Relaxed crystal structures

Lu2FeGa8 (P4/mmm), relaxed in r2SCAN:
{"group": "P4/mmm", "cell": {"a": 4.161, "c": 10.929}, "sites": [["Lu", "2g", 0, 0, 0.3088], ["Fe", "1a", 0, 0, 0], ["Ga", "2e", 0, 0.5, 0.5], ["Ga", "2h", 0.5, 0.5, 0.307], ["Ga", "4i", 0, 0.5, 0.1196]]}

Lu2Fe2Ga11 (P4/mmm), relaxed in r2SCAN:
{"group": "P4/mmm", "cell": {"a": 5.896, "c": 7.191}, "sites": [["Lu", "2e", 0, 0.5, 0.5], ["Fe", "2f", 0, 0.5, 0], ["Ga", "1a", 0, 0, 0], ["Ga", "1b", 0, 0, 0.5], ["Ga", "1d", 0.5, 0.5, 0.5], ["Ga", "8r", 0.2619, 0.2619, 0.2047]]}

LuFeGa (Ama2), relaxed in r2SCAN:
{"group": "Ama2", "cell": {"a": 8.623, "b": 9.004, "c": 5.244}, "sites": [["Lu", "8c", 0.0668, 0.3307, 0], ["Fe", "4b", 0.25, 0.834, -0.0064], ["Fe", "4b", 0.25, 0.0897, 0.2541], ["Ga", "4b", 0.25, 0.0881, 0.7359], ["Ga", "4a", 0, 0, 0.0208]]}

FeGa2 (P42/mmc), relaxed in r2SCAN:
{"group": "P4_2/mmc", "cell": {"a": 5.729, "c": 5.554}, "sites": [["Fe", "2a", 0, 0, 0], ["Fe", "2c", 0, 0.5, 0], ["Ga", "8n", 0.2656, 0.2656, 0.25]]}

FeGa2 (I4/mmm), relaxed in r2SCAN:
{"group": "I4/mmm", "cell": {"a": 7.823, "c": 6.107}, "sites": [["Fe", "8i", 0.2209, 0, 0], ["Ga", "4e", 0, 0, 0.3041], ["Ga", "4d", 0, 0.5, 0.25], ["Ga", "8f", 0.25, 0.25, 0.25]]}

FeGa2 (Fmmm), relaxed in r2SCAN:
{"group": "Fmmm", "cell": {"a": 5.806, "b": 6.208, "c": 10.741}, "sites": [["Fe", "8i", 0, 0, 0.1127], ["Ga", "8e", 0.25, 0.25, 0], ["Ga", "8f", 0.25, 0.25, 0.25]]}

FeGa2 (I4/mmm), no spin, relaxed in r2SCAN:
{"group": "I4/mmm", "cell": {"a": 4.012, "c": 11.081}, "sites": [["Fe", "4e", 0, 0, 0.1167], ["Ga", "4c", 0, 0.5, 0], ["Ga", "4d", 0, 0.5, 0.25]]}

Lu2Fe2Ga11 (I4/mmm), relaxed in r2SCAN:
{"group": "I4/mmm", "cell": {"a": 5.838, "c": 14.668}, "sites": [["Lu", "4d", 0, 0.5, 0.25], ["Fe", "4c", 0, 0.5, 0], ["Ga", "2a", 0, 0, 0], ["Ga", "4e", 0, 0, 0.2174], ["Ga", "16m", 0.2695, 0.2695, 0.1018]]}

Fe2Ga5 (I4/mmm), relaxed in r2SCAN:
{"group": "I4/mmm", "cell": {"a": 6.458, "c": 5.278}, "sites": [["Fe", "4c", 0, 0.5, 0], ["Ga", "2a", 0, 0, 0], ["Ga", "8f", 0.25, 0.25, 0.25]]}

LuFe4Ga8 (I4/mmm), relaxed in r2SCAN:
{"group": "I4/mmm", "cell": {"a": 8.648, "c": 5.071}, "sites": [["Lu", "2a", 0, 0, 0], ["Fe", "8f", 0.25, 0.25, 0.25], ["Ga", "8i", 0.3349, 0, 0], ["Ga", "8j", 0.277, 0.5, 0]]}

LuFe2Ga8 (I4/mmm), relaxed in r2SCAN:
{"group": "I4/mmm", "cell": {"a": 6.187, "c": 10.366}, "sites": [["Lu", "2a", 0, 0, 0], ["Fe", "4c", 0, 0.5, 0], ["Ga", "16m", 0.292, 0.292, 0.133]]}

Fe2Ga9 (I4/mmm), relaxed in r2SCAN:
{"group": "I4/mmm", "cell": {"a": 5.781, "c": 11.048}, "sites": [["Fe", "4c", 0, 0.5, 0], ["Ga", "2a", 0, 0, 0], ["Ga", "16m", 0.2693, 0.2693, 0.1366]]}

Fe2Ga9 (I4/mmm), relaxed in PBE:
{"group": "I4/mmm", "cell": {"a": 5.83, "c": 11.112}, "sites": [["Fe", "4c", 0, 0.5, 0], ["Ga", "2a", 0, 0, 0], ["Ga", "16m", 0.2695, 0.2695, 0.1353]]}
